Relaxed crystal structures

LuMgTiH7 (P4mm), relaxed in r2SCAN+rVV10:
{"group": "P4mm", "cell": {"a": 3.202, "c": 7.853}, "sites": [["Lu", "1a", 0, 0, 0], ["Mg", "1b", 0.5, 0.5, 0.3319], ["Ti", "1a", 0, 0, 0.6239], ["H", "1b", 0.5, 0.5, 0.9908], ["H", "2c", 0.5, 0, 0.1802], ["H", "2c", 0.5, 0, 0.4868], ["H", "2c", 0.5, 0, 0.7799]]}

LuMgTiH7 (P3m1), relaxed in r2SCAN+rVV10:
{"group": "P3m1", "cell": {"a": 3.337, "c": 8.273}, "sites": [["Lu", "1a", 0, 0, 0], ["Mg", "1b", "1/3", "2/3", 0.3382], ["Ti", "1c", "2/3", "1/3", 0.6521], ["H", "1b", "1/3", "2/3", 0.0655], ["H", "1a", 0, 0, 0.2551], ["H", "1c", "2/3", "1/3", 0.4247], ["H", "1b", "1/3", "2/3", 0.5895], ["H", "1a", 0, 0, 0.7196], ["H", "1c", "2/3", "1/3", 0.8773], ["H", "1c", "2/3", "1/3", 0.1144]]}

LuMgTiH7 (C2221), relaxed in r2SCAN+rVV10:
{"group": "C222_1", "cell": {"a": 8.884, "b": 8.331, "c": 8.779}, "sites": [["Lu", "4a", 0.2146, 0, 0], ["Lu", "4b", 0, 0.7075, 0.25], ["Ti", "8c", 0.6391, 0.1248, 0.8724], ["Mg", "8c", 0.3722, 0.639, 0.1158], ["H", "8c", 0.553, 0.062, 0.0723], ["H", "8c", 0.4055, 0.6594, 0.3334], ["H", "8c", 0.3203, 0.2497, 0.0733], ["H", "8c", 0.2538, 0.3264, 0.3001], ["H", "8c", 0.2971, 0.0494, 0.2586], ["H", "8c", 0.4011, 0.2793, 0.4631], ["H", "4a", 0.9941, 0, 0], ["H", "4b", 0, 0.4431, 0.25]]}

LuMg2H7 (C2221), no spin, relaxed in r2SCAN+rVV10:
{"group": "C222_1", "cell": {"a": 10.241, "b": 8.41, "c": 8.695}, "sites": [["Lu", "4a", 0.1729, 0, 0], ["Lu", "4b", 0, 0.6936, 0.25], ["Mg", "8c", 0.661, 0.1195, 0.8685], ["Mg", "8c", 0.3967, 0.6952, 0.0929], ["H", "8c", 0.5148, 0.155, 0.0122], ["H", "8c", 0.404, 0.6615, 0.3252], ["H", "8c", 0.3121, 0.2386, 0.1034], ["H", "8c", 0.1886, 0.3915, 0.3537], ["H", "8c", 0.283, 0.0947, 0.381], ["H", "8c", 0.4026, 0.3732, 0.3311], ["H", "4a", 0.9624, 0, 0], ["H", "4b", 0, 0.449, 0.25]]}

LuMgTiH7 (P-3), relaxed in r2SCAN+rVV10:
{"group": "P-3", "cell": {"a": 6.261, "c": 14.576}, "sites": [["Lu", "6g", 0.66, 0.0102, 0.1053], ["Mg", "6g", 0.8166, 0.6588, 0.3177], ["Ti", "2d", "1/3", "2/3", 0.3209], ["Ti", "1b", 0, 0, 0.5], ["Ti", "3f", 0.5, 0, 0.5], ["H", "2d", "1/3", "2/3", 0.4545], ["H", "6g", 0.832, 0.6614, 0.4576], ["H", "2c", 0, 0, 0.3642], ["H", "6g", 0.482, 0.979, 0.3708], ["H", "2d", "2/3", "1/3", 0.2939], ["H", "6g", 0.2353, 0.3532, 0.2534], ["H", "6g", 0.4132, 0.0994, 0.1795], ["H", "6g", 0.3171, 0.9774, 0.0412], ["H", "2d", "1/3", "2/3", 0.1416], ["H", "2d", "2/3", "1/3", 0.06], ["H", "2c", 0, 0, 0.1248]]}

LuMgTiH7 (Pm), relaxed in r2SCAN+rVV10:
{"group": "Pm", "cell": {"a": 5.945, "b": 3.297, "c": 34.689, "beta": 87.46}, "sites": [["Ti", "1a", 0, 0, 0], ["Ti", "1b", 0.5079, 0.5, 0.0037], ["Ti", "1a", 0.3195, 0, 0.0709], ["Ti", "1b", 0.8203, 0.5, 0.0711], ["Ti", "1a", 0.6376, 0, 0.1397], ["Ti", "1b", 0.1367, 0.5, 0.1393], ["Ti", "1a", -0.0477, 0, 0.2078], ["Ti", "1b", 0.4525, 0.5, 0.2078], ["Lu", "1a", 0.266, 0, 0.2909], ["Lu", "1b", 0.7653, 0.5, 0.2909], ["Lu", "1a", -0.0983, 0, 0.3827], ["Lu", "1b", 0.4014, 0.5, 0.3827], ["Lu", "1a", 0.2211, 0, 0.4753], ["Lu", "1b", 0.7176, 0.5, 0.4748], ["Lu", "1a", -0.1477, 0, 0.5662], ["Lu", "1b", 0.3376, 0.5, 0.5694], ["Mg", "1a", 0.2691, 0, 0.6606], ["Mg", "1b", 0.7573, 0.5, 0.6626], ["Mg", "1a", 0.7454, 0, 0.7506], ["Mg", "1b", 0.2447, 0.5, 0.7507], ["Mg", "1a", 0.2282, 0, 0.8399], ["Mg", "1b", 0.7368, 0.5, 0.8393], ["Mg", "1a", 0.6769, 0, 0.9278], ["Mg", "1b", 0.2238, 0.5, 0.927], ["H", "1a", 0.6733, 0, 0.9872], ["H", "1b", 0.1785, 0.5, 0.9851], ["H", "1a", 0.3314, 0, 0.0156], ["H", "1b", 0.8324, 0.5, 0.0156], ["H", "1a", -0.0083, 0, 0.0551], ["H", "1b", 0.492, 0.5, 0.0577], ["H", "1a", 0.6495, 0, 0.0857], ["H", "1b", 0.1471, 0.5, 0.0852], ["H", "1a", 0.3094, 0, 0.1248], ["H", "1b", 0.8078, 0.5, 0.125], ["H", "1a", -0.0348, 0, 0.1537], ["H", "1b", 0.4655, 0.5, 0.1537], ["H", "1a", 0.6249, 0, 0.1948], ["H", "1b", 0.1249, 0.5, 0.1945], ["H", "1a", 0.2797, 0, 0.2254], ["H", "1b", 0.781, 0.5, 0.2255], ["H", "1a", 0.941, 0, 0.2613], ["H", "1b", 0.4425, 0.5, 0.2612], ["H", "1a", -0.0763, 0, 0.3201], ["H", "1b", 0.4222, 0.5, 0.3197], ["H", "1a", 0.5929, 0, 0.2972], ["H", "1b", 0.0928, 0.5, 0.2961], ["H", "1a", 0.2479, 0, 0.3528], ["H", "1b", 0.7393, 0.5, 0.3531], ["H", "1a", 0.2231, 0, 0.4122], ["H", "1b", 0.7358, 0.5, 0.4127], ["H", "1a", 0.572, 0, 0.3872], ["H", "1b", 0.0738, 0.5, 0.3812], ["H", "1a", 0.8857, 0, 0.446], ["H", "1b", 0.3974, 0.5, 0.4452], ["H", "1a", -0.1251, 0, 0.5059], ["H", "1b", 0.3764, 0.5, 0.5041], ["H", "1a", 0.5472, 0, 0.4774], ["H", "1b", 0.0478, 0.5, 0.4716], ["H", "1a", 0.2281, 0, 0.5371], ["H", "1b", 0.6725, 0.5, 0.5414], ["H", "1a", 0.1492, 0, 0.5955], ["H", "1b", 0.7837, 0.5, 0.6058], ["H", "1a", 0.522, 0, 0.583], ["H", "1b", 0.0253, 0.5, 0.5516], ["H", "1a", -0.0435, 0, 0.6613], ["H", "1b", 0.3305, 0.5, 0.6296], ["H", "1a", 0.5777, 0, 0.6655], ["H", "1b", 0.2549, 0.5, 0.6964], ["H", "1a", 0.436, 0, 0.7519], ["H", "1b", 0.7564, 0.5, 0.717], ["H", "1a", 0.0544, 0, 0.7514], ["H", "1b", 0.7377, 0.5, 0.7853], ["H", "1a", 0.9177, 0, 0.8395], ["H", "1b", 0.2334, 0.5, 0.8057], ["H", "1a", 0.5383, 0, 0.841], ["H", "1b", 0.1787, 0.5, 0.8737], ["H", "1a", 0.3783, 0, 0.9116], ["H", "1b", 0.7407, 0.5, 0.8956], ["H", "1a", 0.0023, 0, 0.9435], ["H", "1b", 0.5262, 0.5, 0.9515]]}

LuMgTiH7 (C2/m), relaxed in r2SCAN+rVV10:
{"group": "C2/m", "cell": {"a": 67.862, "b": 3.252, "c": 6.284, "beta": 88.55}, "sites": [["Mg", "4i", 0.0221, 0, 0.2437], ["Mg", "4i", 0.5233, 0, 0.7428], ["Mg", "4i", 0.0696, 0, 0.7309], ["Mg", "4i", 0.5674, 0, 0.2256], ["Lu", "4i", 0.1163, 0, 0.255], ["Lu", "4i", 0.6167, 0, 0.7387], ["Lu", "4i", 0.1659, 0, 0.6297], ["Lu", "4i", 0.6604, 0, 0.1023], ["Ti", "4i", 0.7033, 0, 0.3848], ["Ti", "4i", 0.7027, 0, 0.8842], ["Ti", "4i", 0.2345, 0, 0.128], ["Ti", "4i", 0.2343, 0, 0.6293], ["H", "4i", 0.5047, 0, 0.2487], ["H", "4i", 0.0228, 0, 0.9377], ["H", "4i", 0.0228, 0, 0.5491], ["H", "4i", 0.5398, 0, 0.2404], ["H", "4i", 0.5513, 0, 0.7322], ["H", "4i", 0.0686, 0, 0.4221], ["H", "4i", 0.0676, 0, 0.0385], ["H", "4i", 0.5861, 0, 0.7594], ["H", "4i", 0.5962, 0, 0.2203], ["H", "4i", 0.1037, 0, 0.5682], ["H", "4i", 0.1088, 0, 0.9345], ["H", "4i", 0.6241, 0, 0.4241], ["H", "4i", 0.1342, 0, 0.6333], ["H", "4i", 0.6288, 0, 0.0701], ["H", "4i", 0.1478, 0, 0.2794], ["H", "4i", 0.6525, 0, 0.7682], ["H", "4i", 0.1517, 0, 0.9432], ["H", "4i", 0.6653, 0, 0.4252], ["H", "4i", 0.6874, 0, 0.6422], ["H", "4i", 0.6895, 0, 0.1399], ["H", "4i", 0.1879, 0, 0.3802], ["H", "4i", 0.1843, 0, 0.9057], ["H", "4i", 0.7191, 0, 0.6323], ["H", "4i", 0.7192, 0, 0.1303], ["H", "4i", 0.2187, 0, 0.3817], ["H", "4i", 0.218, 0, 0.8836], ["H", "4i", 0.2503, 0, 0.3744], ["H", "4i", 0.2502, 0, 0.8747]]}

LuMgTiH7 (P-1), relaxed in r2SCAN+rVV10:
{"group": "P-1", "cell": {"a": 6.7, "b": 7.193, "c": 27.976, "alpha": 90.58, "beta": 93.22, "gamma": 103.55}, "sites": [["Lu", "2i", 0.0573, 0.074, 0.169], ["Lu", "2i", 0.0792, 0.4643, 0.8593], ["Lu", "2i", 0.0862, 0.3273, 0.0413], ["Lu", "2i", 0.2276, 0.8711, 0.062], ["Lu", "2i", 0.2637, 0.1261, 0.9394], ["Lu", "2i", 0.4103, 0.6712, 0.9618], ["Lu", "2i", 0.4152, 0.5136, 0.1379], ["Lu", "2i", 0.4407, 0.9209, 0.8368], ["Mg", "2i", 0.0729, 0.0039, 0.3072], ["Mg", "2i", 0.1044, 0.6544, 0.7415], ["Mg", "2i", 0.2332, 0.6265, 0.3394], ["Mg", "2i", 0.2363, 0.7223, 0.2288], ["Mg", "2i", 0.2637, 0.371, 0.6607], ["Mg", "2i", 0.2744, 0.283, 0.7714], ["Mg", "2i", 0.4009, 0.3493, 0.258], ["Mg", "2i", 0.4271, 0.9962, 0.6978], ["Ti", "2i", 0.0747, 0.9067, 0.4139], ["Ti", "2i", 0.0882, 0.818, 0.517], ["Ti", "2i", 0.0974, 0.7296, 0.6238], ["Ti", "2i", 0.2427, 0.5434, 0.4486], ["Ti", "2i", 0.2578, 0.4572, 0.5518], ["Ti", "2i", 0.4031, 0.2697, 0.3767], ["Ti", "2i", 0.4124, 0.1803, 0.483], ["Ti", "2i", 0.4269, 0.0925, 0.5885], ["H", "2i", 0.0074, 0.7902, 0.1822], ["H", "2i", 0.0298, 0.7951, 0.3545], ["H", "2i", 0.0338, 0.6936, 0.4554], ["H", "2i", 0.0352, 0.215, 0.899], ["H", "2i", 0.037, 0.1726, 0.9792], ["H", "2i", 0.039, 0.0565, 0.0723], ["H", "2i", 0.0467, 0.608, 0.5605], ["H", "2i", 0.0538, 0.5327, 0.67], ["H", "2i", 0.0747, 0.4376, 0.7784], ["H", "2i", 0.0905, 0.318, 0.1222], ["H", "2i", 0.0992, 0.1636, 0.2456], ["H", "2i", 0.1171, 0.1224, 0.3711], ["H", "2i", 0.125, 0.0324, 0.4757], ["H", "2i", 0.1278, 0.5605, 0.9294], ["H", "2i", 0.1308, 0.7323, 0.8153], ["H", "2i", 0.1353, 0.941, 0.5795], ["H", "2i", 0.1401, 0.8408, 0.6877], ["H", "2i", 0.1449, 0.6132, 0.0113], ["H", "2i", 0.1715, 0.1694, 0.7109], ["H", "2i", 0.1898, 0.5909, 0.0931], ["H", "2i", 0.1914, 0.5709, 0.1751], ["H", "2i", 0.1931, 0.4168, 0.3871], ["H", "2i", 0.2006, 0.4978, 0.271], ["H", "2i", 0.2037, 0.3304, 0.4905], ["H", "2i", 0.2047, 0.9698, 0.8754], ["H", "2i", 0.2137, 0.8228, 0.2897], ["H", "2i", 0.2141, 0.8521, 0.9697], ["H", "2i", 0.2169, 0.2439, 0.5944], ["H", "2i", 0.2223, 0.029, 0.7956], ["H", "2i", 0.2708, 0.001, 0.1284], ["H", "2i", 0.2857, 0.7545, 0.4054], ["H", "2i", 0.2973, 0.67, 0.5099], ["H", "2i", 0.3023, 0.3522, 0.837], ["H", "2i", 0.3041, 0.5819, 0.6141], ["H", "2i", 0.3068, 0.1191, 0.0188], ["H", "2i", 0.3104, 0.9773, 0.2059], ["H", "2i", 0.3263, 0.4948, 0.7237], ["H", "2i", 0.3389, 0.3977, 0.9953], ["H", "2i", 0.3511, 0.2626, 0.1814], ["H", "2i", 0.3546, 0.3324, 0.0801], ["H", "2i", 0.3648, 0.0576, 0.4206], ["H", "2i", 0.3659, 0.1599, 0.3122], ["H", "2i", 0.3689, 0.4151, 0.9141], ["H", "2i", 0.3707, 0.6611, 0.8701], ["H", "2i", 0.3769, 0.9698, 0.5257], ["H", "2i", 0.3833, 0.8776, 0.6305], ["H", "2i", 0.3954, 0.8133, 0.7562], ["H", "2i", 0.4375, 0.4658, 0.3337], ["H", "2i", 0.4491, 0.7739, 0.0307], ["H", "2i", 0.4524, 0.3913, 0.4397], ["H", "2i", 0.459, 0.5492, 0.2114], ["H", "2i", 0.4663, 0.3038, 0.5448], ["H", "2i", 0.4699, 0.1999, 0.6516], ["H", "2i", 0.4732, 0.9406, 0.92], ["H", "2i", 0.4812, 0.811, 0.1254], ["H", "2i", 0.4903, 0.1904, 0.7427]]}

LuMgTiH7 (P-1), relaxed in r2SCAN+rVV10:
{"group": "P-1", "cell": {"a": 5.824, "b": 5.824, "c": 16.834, "alpha": 86.56, "beta": 96.52, "gamma": 120.26}, "sites": [["Lu", "2i", 0.697, 0.0055, 0.0957], ["Lu", "2i", 0.0248, 0.659, 0.0959], ["Lu", "2i", 0.3711, 0.3327, 0.0956], ["Mg", "2i", 0.4196, -0.0038, 0.2713], ["Mg", "2i", 0.0873, 0.3296, 0.2715], ["Mg", "2i", 0.7541, 0.6639, 0.2715], ["Ti", "2i", 0.1393, -0.0045, 0.4257], ["Ti", "2i", 0.4707, 0.6641, 0.4256], ["Ti", "2i", 0.8039, 0.3293, 0.4237], ["H", "2i", 0.3253, 0.9774, 0.0356], ["H", "2i", 0.034, 0.3359, 0.0357], ["H", "2i", 0.6761, 0.6864, 0.0356], ["H", "2i", 0.4458, 0.0599, 0.1572], ["H", "2i", -0.0117, 0.3319, 0.1574], ["H", "2i", 0.7173, 0.6025, 0.1574], ["H", "2i", 0.3739, 0.6647, 0.1267], ["H", "2i", 0.6842, 0.3325, 0.0553], ["H", "2i", 0.0393, -0.0017, 0.1236], ["H", "2i", 0.7404, -0.0257, 0.2259], ["H", "2i", 0.0949, 0.6878, 0.2259], ["H", "2i", 0.3815, 0.3289, 0.2259], ["H", "2i", 0.1008, -0.0037, 0.3147], ["H", "2i", 0.4344, 0.6625, 0.3143], ["H", "2i", 0.7655, 0.3291, 0.3093], ["H", "2i", 0.4627, -0.0019, 0.3936], ["H", "2i", 0.1289, 0.3314, 0.3939], ["H", "2i", 0.7959, 0.6643, 0.3939], ["H", "2i", 0.8185, -0.0009, 0.4573], ["H", "2i", 0.1526, 0.6662, 0.459], ["H", "2i", 0.4849, 0.3327, 0.4574]]}

LuMgTiH7 (P21/c), relaxed in r2SCAN+rVV10:
{"group": "P2_1/c", "cell": {"a": 16.883, "b": 6.732, "c": 5.798, "beta": 83.18}, "sites": [["Lu", "4e", 0.0976, 0.1191, 0.0501], ["Lu", "4e", 0.0952, 0.621, 0.0517], ["Mg", "4e", 0.272, 0.1246, 0.3231], ["Mg", "4e", 0.2716, 0.6228, 0.3238], ["Ti", "4e", 0.4257, 0.1255, 0.6036], ["Ti", "4e", 0.4247, 0.6242, 0.6055], ["H", "4e", 0.1292, 0.127, 0.704], ["H", "4e", 0.0686, 0.6271, 0.7256], ["H", "4e", 0.1577, 0.0887, 0.3344], ["H", "4e", 0.1536, 0.6375, 0.3837], ["H", "4e", 0.0357, 0.1382, 0.4246], ["H", "4e", 0.0329, 0.5988, 0.3814], ["H", "4e", 0.2272, 0.1322, 0.9899], ["H", "4e", 0.2281, 0.6241, 0.0194], ["H", "4e", 0.3146, 0.1283, 0.6391], ["H", "4e", 0.3119, 0.621, 0.6442], ["H", "4e", 0.3947, 0.1253, 0.283], ["H", "4e", 0.3932, 0.6249, 0.2834], ["H", "4e", 0.4584, 0.1246, 0.9293], ["H", "4e", 0.4576, 0.6254, 0.9305]]}

LuMgTiH7 (R-3m), relaxed in r2SCAN+rVV10:
{"group": "R-3m", "cell": {"a": 3.375, "c": 50.139}, "sites": [["Lu", "6c", 0, 0, 0.6987], ["Mg", "6c", 0, 0, 0.4235], ["Ti", "6c", 0, 0, 0.1417], ["H", "6c", 0, 0, 0.3448], ["H", "6c", 0, 0, 0.3847], ["H", "6c", 0, 0, 0.034], ["H", "6c", 0, 0, 0.7429], ["H", "6c", 0, 0, 0.1043], ["H", "6c", 0, 0, 0.4645], ["H", "6c", 0, 0, 0.8192]]}

LuMgTiH7 (C2/m), relaxed in r2SCAN+rVV10:
{"group": "C2/m", "cell": {"a": 38.902, "b": 3.275, "c": 5.474, "beta": 92.68}, "sites": [["Lu", "4i", 0.1121, 0, 0.0395], ["Lu", "4i", 0.3071, 0, 0.8892], ["Mg", "4i", 0.2185, 0, 0.633], ["Mg", "4i", 0.4025, 0, 0.4754], ["Ti", "4i", 0.0325, 0, 0.6861], ["Ti", "4i", 0.4666, 0, 0.8226], ["H", "4i", 0.0177, 0, 0.3384], ["H", "4i", 0.0487, 0, 0.0248], ["H", "4i", 0.08, 0, 0.7142], ["H", "4i", 0.1167, 0, 0.4107], ["H", "4i", 0.1646, 0, 0.9545], ["H", "4i", 0.1873, 0, 0.3559], ["H", "4i", 0.2237, 0, 1.0121], ["H", "4i", 0.2671, 0, 0.6194], ["H", "4i", 0.3, 0, 0.2577], ["H", "4i", 0.3599, 0, 0.8066], ["H", "4i", 0.3769, 0, 0.1836], ["H", "4i", 0.4176, 0, 0.8253], ["H", "4i", 0.4533, 0, 0.4801], ["H", "4i", 0.483, 0, 0.1612]]}
